Relaxed structures: In0.375Ga0.625As/In0.125Al0.4375Ga0.4375As on In0.375Al0.625As(001)

Each layer is strained to the substrate's lattice, and an alloy is one quasirandom cell.

A superlattice of the two layers (Al12As48Ga24In12), relaxed in r2SCAN:
96
Lattice="8.235 0 0 0 8.235 0 0 0 34.2378" pbc="T T T"
Ga 4.121 4.16 0.708
Ga 8.233 4.17 0.664
Ga 4.121 8.184 0.69
In 8.232 8.199 0.719
As 2.053 4.212 2.057
As 6.184 4.216 2.064
As 2.174 8.135 2.17
As 6.061 8.133 2.178
In 2.1 2.093 3.593
In 6.137 2.094 3.596
Ga 2.094 6.135 3.59
Ga 6.142 6.135 3.597
As 0.002 6.172 4.928
As 4.117 6.068 5.047
As 0.001 2.051 5.102
As 4.117 2.168 5.224
In 0.001 4.157 6.604
Ga 4.117 4.16 6.618
In 0.001 8.185 6.609
In 4.117 8.195 6.611
As 2.161 4.139 8.099
As 6.075 4.14 8.098
As 2.058 8.231 8.21
As 6.178 8.231 8.209
Ga 2.093 2.1 9.525
Ga 6.143 2.1 9.524
Ga 2.092 6.153 9.518
Ga 6.144 6.153 9.518
As 0 6.076 10.819
As 0.001 2.175 10.866
As 4.118 6.184 10.922
As 4.117 2.055 10.971
Ga 0.001 4.158 12.324
Ga 4.117 4.152 12.307
In 0.001 8.215 12.313
Ga 4.117 8.201 12.35
As 2.077 4.202 13.691
As 6.158 4.202 13.688
As 2.147 8.143 13.805
As 6.088 8.144 13.803
In 2.101 2.091 15.237
In 6.132 2.091 15.235
Ga 2.098 6.135 15.216
Ga 6.136 6.134 15.209
As 8.231 6.069 16.547
As 8.234 2.16 16.749
As 4.122 6.143 16.679
As 4.117 2.063 16.88
Al 8.232 4.166 18.116
Ga 4.119 8.176 18.136
In 8.228 8.177 18.102
Al 4.122 4.153 18.165
As 6.187 4.149 19.535
As 2.048 4.155 19.516
As 2.142 8.201 19.586
As 6.088 8.207 19.607
Al 2.069 2.073 20.875
Al 6.166 2.073 20.91
Ga 2.069 6.165 20.966
Al 6.166 6.164 20.966
As 0.021 2.059 22.256
As 4.097 2.071 22.269
As 0.001 6.177 22.333
As 4.116 6.166 22.347
Ga 0.018 0.024 23.681
Ga 4.098 0.024 23.682
Al 0.019 4.093 23.679
Ga 4.097 4.094 23.682
As 6.176 0.095 25.024
As 6.168 4.017 25.001
As 2.057 0.004 25.103
As 2.07 4.114 25.084
Ga 2.07 2.068 26.481
Al 6.158 2.068 26.475
Ga 2.074 6.167 26.488
In 6.159 6.164 26.485
As 8.229 2.152 27.821
As 4.114 2.051 27.894
As 0.097 6.085 27.926
As 4.021 6.185 27.993
In 0.016 0.031 29.348
Ga 4.092 0.027 29.345
Al 0.023 4.088 29.331
Al 4.097 4.092 29.305
As 2.079 4.072 30.72
As 6.158 4.098 30.677
As 2.152 0.031 30.848
As 6.076 0.016 30.808
Ga 2.097 6.135 32.099
Al 6.147 6.139 32.079
Al 2.094 2.09 32.199
Al 6.141 2.094 32.15
As 8.233 6.1 33.394
As 8.224 2.148 33.492
As 4.128 6.153 33.501
As 4.129 2.073 33.605
